Relaxed structures from a DFT study of these cases:
- MoOF4 adsorbed on amorphous TiO2 with 4.1 OH per nm²
- the reaction O-H* + MoOF4 → O-MoOF3* + HF on amorphous TiO2 with 4.1 OH per nm²
- the reaction MoOF4 → MoOF3* + F* on amorphous TiO2 with 4.1 OH per nm²

They can include metastable forms and reference structures, such as a clean host or a free molecule. Learned potentials proposed many of the starting structures, and made any amorphous part.

A slab (F4H6MoO76Ti36), relaxed in r2SCAN+rVV10 with the first 47 atoms held:
123
Lattice="13 0 0 -6.5 11.2583 0 0 0 30" pbc="T T F"
O 7.145 3.862 6
O -3.152 5.491 6.403
O 4.19 3.112 6.476
O 3.922 0.177 6.751
Ti 8.773 4.061 6.781
O -2.293 8.465 6.923
O 9.6 2.466 7.042
Ti 5.65 3.967 7.07
Ti -2.344 6.75 7.475
Ti 3.905 1.723 7.724
O 5.365 5.664 7.66
Ti -2.189 10.043 7.885
O -0.652 6.258 7.987
Ti 9.406 1.253 8.396
O 8.118 4.448 8.43
O 4.618 8.38 8.356
O 4.009 11.092 8.418
O 5.609 2.754 8.466
O 7.615 0.843 8.588
O 2.293 1.978 8.579
O -0.467 9.516 8.633
O -3.709 9.711 8.83
Ti 5.281 6.845 9.042
O 4.681 0.531 9.054
O -3.212 6.684 9.059
O 7.301 7.459 9.077
O 1.489 4.777 9.332
O 6.505 10.214 9.357
Ti 4.756 9.804 9.48
Ti 6.247 1.338 9.596
Ti 8.244 5.801 9.605
Ti 0.101 5.889 9.558
Ti -5.105 9.102 9.731
O 9.809 2.031 9.945
O 3.756 6.204 9.909
Ti 1.299 1.832 10.098
Ti 0.307 9.35 10.187
O 2.165 9.78 10.227
O -0.526 1.768 10.281
O 6.402 5.481 10.282
O 0.693 7.411 10.531
Ti 2.87 4.807 10.566
O -1.097 5.112 10.661
O 4.293 3.589 10.766
O 5.373 8.192 10.752
O -0.17 11.157 10.923
O 1.778 0.325 10.963
O 6.78 2.568 11.07
Ti 10.99 1.427 11.2
O 8.895 5.035 11.155
O 1.808 3.081 11.345
O -1.392 8.988 11.274
O 4.377 10.726 11.276
Ti 5.807 4.259 11.442
O -4.401 8.766 11.433
Ti -2.458 4.95 11.832
Ti 2.66 10.141 11.959
O 10.696 3.058 12.143
O 1.965 5.531 12.094
O 8.757 0.72 12.16
Ti 1.521 7.304 12.285
Ti -2.848 8.578 12.324
O 4.695 5.593 12.359
Ti 5.082 7.511 12.37
O 3.122 8.14 12.357
O 0.919 9.341 12.397
O -2.459 6.769 12.514
Ti -0.748 10.408 12.621
Ti 2.147 0.079 12.735
Ti 7.444 1.849 12.685
O -2.693 10.594 12.764
O 6.803 7.013 12.983
O 11.914 1.191 13.088
Ti 1.875 3.379 13.217
O 6.33 3.881 13.31
O 6.252 0.732 13.471
O 5.447 9.008 13.459
O 2.158 1.635 13.602
O -5.578 10.351 13.631
O -2.217 4.762 13.78
Ti -1.448 3.006 13.871
O 0.264 3.7 13.938
H 0.233 5.891 13.942
O 0.482 6.829 13.854
Ti 7.318 8.392 14.009
O -1.126 9.108 13.979
Ti 5.36 10.818 13.955
O 8.376 2.602 14.122
O -3.781 8.195 14.051
O 3.477 10.552 14.086
O 3.253 4.029 14.211
Ti 4.781 4.951 14.186
Ti -2.959 6.439 14.411
O 4.395 6.695 14.64
H 7.117 0.396 14.955
O 8.498 5.624 14.99
Ti 7.488 4.152 15.057
O 1.401 8.929 15.111
Ti -0.283 8.136 15.228
O 10.79 2.435 15.364
O -1.682 6.892 15.53
O 7.83 0.374 15.621
O 5.868 4.655 15.676
O 6.74 8.142 15.694
Ti 2.651 10.041 15.722
O 5.808 11.147 15.684
Ti 9.071 1.875 15.803
Ti 5.031 7.558 16.132
H 6.323 10.474 16.152
O 3.986 8.982 16.387
O 8.183 3.22 16.532
H -1.259 10.317 16.597
O -0.87 9.447 16.731
O 9.865 0.408 16.817
H 10.839 0.392 16.801
F 0.412 7.484 17.068
H 5.356 5.659 17.579
O 4.998 6.556 17.62
F 1.636 9.714 17.648
Mo 0.04 8.973 18.454
F -1.327 7.878 18.986
O -0.476 10.397 19.136
F 1.181 8.243 19.684
